Relaxed structures: P4/nmm BiOF(001) on R-3 BaSnF6(10-10)

4 cells of BiOF(001) on 1 of BaSnF6(10-10), with [010] along [0001]; the film is strained by −1.8% and −1.9% in the plane and +2.4% along its normal. The learned potential PET-MAD placed the film on the substrate, for up to three pairs of terminations. DFT then relaxed up to 6 Å on each side of the interface, with the rest of the substrate held and the rest of the film rigid, and the same atoms of each slab alone.

The strained slab of P4/nmm BiOF(001) alone (24 Bi, 24 F and 24 O atoms), relaxed in r2SCAN+rVV10:
72
Lattice="7.3183 0 0 0 7.32 0 0 0 30.24" pbc="T T F"
F 7.18 0.091 6.699
F 3.523 0.44 6.698
F 3.521 3.75 6.698
F 7.182 4.1 6.697
Bi 1.724 2.095 7.499
Bi 5.29 2.095 7.497
Bi 1.632 5.754 7.497
Bi 5.383 5.755 7.499
O 1.682 0.264 8.812
O 5.34 0.266 8.812
O 3.51 2.095 8.831
O 7.171 2.094 8.809
O 1.682 3.925 8.812
O 5.341 3.924 8.813
O 3.512 5.755 8.81
O 7.17 5.753 8.83
Bi 3.51 0.234 10.134
Bi 7.169 0.296 10.133
Bi 7.169 3.893 10.134
Bi 3.51 3.957 10.135
F 1.621 2.092 10.989
F 5.411 2.093 10.99
F 1.753 5.756 10.988
F 5.281 5.755 10.987
F 3.525 0.264 12.949
F 7.184 0.264 12.949
F 3.525 3.924 12.949
F 7.184 3.924 12.949
Bi 1.694 2.093 13.804
Bi 5.353 2.093 13.804
Bi 1.694 5.753 13.804
Bi 5.353 5.753 13.804
O 1.694 0.264 15.13
O 5.353 0.264 15.13
O 3.524 2.093 15.13
O 7.183 2.093 15.13
O 1.694 3.924 15.13
O 5.353 3.924 15.13
O 3.524 5.753 15.13
O 7.183 5.753 15.13
Bi 3.524 0.263 16.456
Bi 7.183 0.263 16.456
Bi 3.524 3.923 16.456
Bi 7.183 3.923 16.456
F 1.694 2.093 17.31
F 5.353 2.093 17.31
F 1.694 5.753 17.31
F 5.353 5.753 17.31
F 3.515 0.261 19.26
F 7.174 0.261 19.26
F 3.515 3.921 19.26
F 7.174 3.921 19.26
Bi 1.652 2.092 20.131
Bi 5.311 2.092 20.131
Bi 1.652 5.752 20.131
Bi 5.311 5.752 20.131
O 1.658 0.262 21.447
O 5.317 0.262 21.447
O 3.492 2.091 21.445
O 7.151 2.091 21.445
O 1.658 3.922 21.447
O 5.317 3.922 21.447
O 3.492 5.751 21.445
O 7.151 5.751 21.445
Bi 3.433 0.24 22.772
Bi 7.092 0.24 22.772
Bi 3.433 3.9 22.772
Bi 7.092 3.9 22.772
F 1.772 2.131 23.58
F 5.431 2.131 23.58
F 1.772 5.791 23.58
F 5.431 5.791 23.58
